Relaxed structures from a DFT study of interstitial H in amorphous In-Ga-Zn oxide (In:Ga:Zn = 3:2:1)

They can include metastable forms and reference structures, such as a clean host or a free molecule. Learned potentials proposed many of the starting structures, and made any amorphous part.

A periodic cell (Ga24HIn36O102Zn12, charge -1), relaxed in HSE06:
175
Lattice="13.0718 0 0 0 13.0718 0 0 0 13.0718" pbc="T T T"
Ga 10.473 0.513 0.006
In 2.165 12.702 0.238
O 8.972 1.514 0.319
O 3.614 2.739 0.302
O 9.496 6.619 0.33
O 2.274 10.614 0.32
In 12.59 2.626 0.414
O 10.977 3.885 0.379
Ga 11.123 5.71 0.411
O 4.412 13.021 0.372
Ga 5.915 8.929 0.473
Zn 9.722 8.533 0.599
O 7.795 9.185 0.651
Zn 9.204 3.367 0.829
O 6.565 6.077 0.851
Ga 4.814 1.611 1.144
Ga 2.321 3.74 1.2
O 3.033 5.53 1.25
Ga 1.123 9.461 1.175
O 11.699 0.925 1.312
Ga 5.501 11.833 1.344
O 7.27 12.28 1.417
O 1.076 7.7 1.716
O 12.701 10.575 1.671
O 1.912 0.186 2.241
O 0.545 3.244 2.161
O 11.575 6 2.182
O 5.632 8.856 2.29
O 8.565 3.957 2.548
O 9.842 9.016 2.533
O 4.369 11.278 2.604
In 7.171 5.475 2.751
O 5.094 1.213 2.897
O 2.959 3.419 2.96
In 7.66 9.07 3.041
O 2.025 9.828 2.999
Ga 11.426 0.634 3.11
O 10.313 12.264 3.085
Zn 8.329 12.633 3.072
Ga 4.008 9.383 3.202
In 11.27 10.361 3.223
In 12.602 4.658 3.431
In 3.382 5.627 3.445
O 8.313 7.009 3.429
In 1.162 11.693 3.385
In 1.438 1.895 3.636
In 10.514 7.174 3.636
O 3.34 7.664 3.638
O 11.003 2.374 3.659
O 5.436 4.915 3.663
Ga 9.227 2.834 3.82
In 1.182 7.931 3.837
O 8.145 1.346 3.903
O 7.678 11.007 3.894
O 13 0.478 4.088
O 1.26 5.784 4.071
O 12.17 8.516 4.072
In 4.511 2.769 4.239
In 4.243 12.5 4.216
O 12.623 11.141 4.652
O 3.085 1.292 4.827
O 11.229 5.467 4.769
O 4.434 10.082 4.856
O 0.27 3.261 5.028
O 7.278 8.821 5.172
O 2.373 11.764 5.192
O 3.501 4.573 5.402
Zn 8.07 7.153 5.635
O 9.432 3.104 5.659
Ga 7.872 10.559 5.668
In 7.494 1.629 5.845
O 5.818 2.908 5.811
O 9.935 7.543 5.814
In 11.495 2.483 5.873
Zn 12.612 9.585 5.902
Zn 2.8 9.915 5.912
In 1.491 4.745 5.981
In 5.498 5.127 5.987
O 7.531 5.398 6.024
O 1.345 8.657 5.969
Zn 5.506 9.017 6.02
Ga 12.694 12.611 5.96
O 11.054 0.423 6.176
O 4.961 12.876 6.152
O 5.071 7.154 6.291
O 9.598 10.445 6.268
O 7.836 12.651 6.333
Ga 11.356 6.392 6.393
In 2.822 0.153 6.677
O 0.797 0.743 6.786
O 0.029 5.847 6.917
O 11.946 8.221 7.192
O 12.582 11.2 7.199
In 8.735 4.328 7.279
O 6.658 10.441 7.252
Ga 6.237 12.244 7.294
In 9.806 12.243 7.294
O 3.9 9.241 7.504
O 7.931 2.41 7.703
O 10.447 5.45 7.74
In 10.005 8.847 7.687
In 0.755 7.625 7.819
O 11.905 2.847 7.931
O 1.962 3.989 7.882
Ga 4.223 7.293 7.893
O 4.898 5.251 8.125
O 3.091 1.535 8.209
In 0.82 2.233 8.281
In 3.932 3.398 8.366
O 2.547 6.788 8.414
O 8.181 8.048 8.374
O 3.018 11.993 8.467
O 6.478 0.046 8.876
Ga 3.714 10.359 8.942
O 10.364 10.668 8.862
O 9.284 0.165 9.008
Ga 12.165 11.189 8.981
Ga 6.958 1.825 9.121
O 8.052 4.816 9.245
In 11.822 4.865 9.238
In 6.786 9.222 9.305
O 5.633 3.035 9.466
O 5.269 7.613 9.458
In 10.636 1.632 9.592
O 0.072 6.594 9.629
O 12.112 12.965 9.567
Ga 2.971 0.331 9.754
In 6.202 5.63 9.787
Zn 9.14 6.664 9.786
O 10.511 8.043 9.796
In 1.858 5.397 9.851
O 5.312 10.644 9.857
Zn 7.974 12.219 9.931
O 12.991 9.895 9.966
O 1.308 1.235 10.093
O 0.362 3.786 10.101
O 2.774 9.339 10.117
O 3.009 3.598 10.478
Ga 9.093 3.755 10.474
O 10.309 5.151 10.642
Zn 9.865 9.722 10.58
O 4.454 0.907 10.716
O 7.891 2.181 10.716
O 8.047 10.377 10.694
Zn 3.811 7.983 10.895
O 7.544 6.889 11.018
In 12.227 8.041 11.029
Ga 13.001 0.356 11.157
O 2.789 12.116 11.224
Ga 1.507 2.871 11.33
In 4.774 2.84 11.445
In 1.492 10.368 11.355
In 4.996 12.078 11.414
O 5.492 4.814 11.578
O 2.749 6.385 11.55
O 7.114 12.719 11.676
O 11.501 1.366 11.753
O 0.143 11.917 12.167
Ga 7.516 1.307 12.322
H 7.291 3.95 12.306
O 8.208 4.278 12.325
O 10.831 9.303 12.281
O 12.383 6.39 12.389
O 0.741 8.673 12.371
O 1.058 1.435 12.543
Ga 7.899 6.177 12.629
O 4.829 7.92 12.552
O 1.151 4.081 12.806
In 8.001 11.134 12.832
O 9.997 11.862 12.818
O 5.681 10.679 12.928
In 4.57 5.934 12.995
Zn 11.753 10.883 13.003
O 6.146 2.247 13.054
In 1.262 6.6 13.06
